Relaxed structures: Pa-3 RuSe2(100) on P63mc InN(11-20)

1 cell of RuSe2(100) on 1 of InN(11-20), with [001] along [0001]; the film is strained by +2.9% and −3.9% in the plane and +0.3% along its normal. The learned potential PET-MAD placed the film on the substrate, for up to three pairs of terminations. DFT then relaxed up to 6 Å on each side of the interface, with the rest of the substrate held and the rest of the film rigid, and the same atoms of each slab alone.

The interface (26 In, 26 N, 16 Ru and 32 Se atoms), relaxed in r2SCAN+rVV10:
100
Lattice="5.723 0 0 0 6.1322 0 0 0 60.48" pbc="T T F"
N 0.712 1.997 7.639
N 3.573 4.13 7.642
In 2.737 2.245 7.888
In 5.599 3.882 7.891
In 0.01 0.993 9.391
N 3.57 1.031 9.436
N 0.709 5.1 9.437
In 2.872 5.137 9.393
N 0.695 2.032 11.192
In 2.865 2.053 11.23
In 0.003 4.077 11.231
N 3.556 4.099 11.193
In 0.011 1.022 12.972
N 3.566 1.022 12.972
N 0.705 5.11 12.972
In 2.872 5.11 12.972
N 0.705 2.044 14.742
In 2.872 2.044 14.742
In 0.011 4.088 14.742
N 3.566 4.088 14.742
In 0.011 1.022 16.512
N 3.566 1.022 16.512
N 0.705 5.11 16.512
In 2.872 5.11 16.512
N 0.705 2.044 18.283
In 2.872 2.044 18.283
In 0.011 4.088 18.283
N 3.566 4.088 18.283
In 0.011 1.022 20.053
N 3.566 1.022 20.053
N 0.705 5.11 20.053
In 2.872 5.11 20.053
N 0.705 2.044 21.823
In 2.872 2.044 21.823
In 0.011 4.088 21.823
N 3.566 4.088 21.823
In 0.011 1.022 23.593
N 3.566 1.022 23.593
N 0.705 5.11 23.593
In 2.872 5.11 23.593
In 2.852 2.058 25.324
In 5.714 4.075 25.325
N 0.685 2.031 25.395
N 3.546 4.102 25.395
N 3.566 1.024 27.061
N 0.705 5.112 27.061
In 0.001 1.004 27.199
In 2.862 5.131 27.199
In 2.798 2.153 28.706
In 5.659 3.983 28.706
N 0.708 2.031 29
N 3.569 4.105 29.001
Se 3.945 0.734 30.611
Se 1.083 5.405 30.61
Ru 0.38 1.523 31.225
Ru 3.24 4.617 31.225
Se 2.577 2.299 31.956
Se 5.438 3.84 31.957
Se 5.487 0.806 33.489
Se 2.625 5.334 33.489
Ru 3.277 1.543 34.221
Ru 0.416 4.597 34.222
Se 1.082 2.288 34.948
Se 3.943 3.852 34.948
Se 3.943 0.789 36.474
Se 1.082 5.35 36.477
Ru 0.418 1.535 37.202
Ru 3.281 4.602 37.2
Se 2.618 2.279 37.924
Se 5.482 3.851 37.924
Se 5.479 0.783 39.464
Se 2.62 5.345 39.465
Ru 3.28 1.532 40.188
Ru 0.424 4.6 40.187
Se 1.081 2.283 40.912
Se 3.947 3.854 40.913
Se 3.943 0.789 42.45
Se 1.082 5.35 42.453
Ru 0.418 1.535 43.178
Ru 3.281 4.602 43.177
Se 2.618 2.279 43.901
Se 5.482 3.851 43.901
Se 5.479 0.783 45.44
Se 2.62 5.345 45.441
Ru 3.28 1.532 46.164
Ru 0.424 4.6 46.163
Se 1.081 2.283 46.889
Se 3.947 3.854 46.889
Se 3.958 0.77 48.428
Se 1.097 5.367 48.43
Ru 0.424 1.534 49.158
Ru 3.286 4.601 49.158
Se 2.607 2.295 49.859
Se 5.468 3.842 49.859
Se 5.429 0.785 51.482
Se 2.569 5.351 51.479
Ru 3.198 1.617 52.003
Ru 0.339 4.516 52.002
Se 1.055 2.307 52.845
Se 3.916 3.831 52.845

The strained slab of Pa-3 RuSe2(100) alone (16 Ru and 32 Se atoms), relaxed in r2SCAN+rVV10:
48
Lattice="5.723 0 0 0 6.1322 0 0 0 35.84" pbc="T T F"
Se 3.928 0.761 6.778
Se 1.066 5.386 6.778
Ru 0.343 1.481 7.583
Ru 3.204 4.666 7.582
Se 2.564 2.286 8.159
Se 5.426 3.861 8.159
Se 5.467 0.786 9.733
Se 2.606 5.361 9.733
Ru 3.283 1.546 10.448
Ru 0.422 4.602 10.449
Se 1.085 2.294 11.184
Se 3.948 3.853 11.184
Se 3.948 0.792 12.711
Se 1.087 5.353 12.714
Ru 0.423 1.538 13.439
Ru 3.285 4.605 13.438
Se 2.622 2.282 14.162
Se 5.486 3.854 14.162
Se 5.484 0.786 15.701
Se 2.624 5.348 15.702
Ru 3.284 1.535 16.425
Ru 0.428 4.603 16.424
Se 1.085 2.286 17.149
Se 3.951 3.857 17.15
Se 3.948 0.792 18.687
Se 1.087 5.353 18.691
Ru 0.423 1.538 19.415
Ru 3.285 4.605 19.414
Se 2.622 2.282 20.138
Se 5.486 3.854 20.138
Se 5.484 0.786 21.677
Se 2.624 5.348 21.679
Ru 3.284 1.535 22.401
Ru 0.428 4.603 22.4
Se 1.085 2.286 23.126
Se 3.951 3.857 23.126
Se 3.963 0.773 24.665
Se 1.101 5.37 24.667
Ru 0.428 1.537 25.395
Ru 3.291 4.604 25.395
Se 2.611 2.298 26.096
Se 5.473 3.845 26.096
Se 5.433 0.788 27.719
Se 2.573 5.354 27.716
Ru 3.202 1.621 28.24
Ru 0.343 4.519 28.239
Se 1.06 2.31 29.082
Se 3.92 3.834 29.082
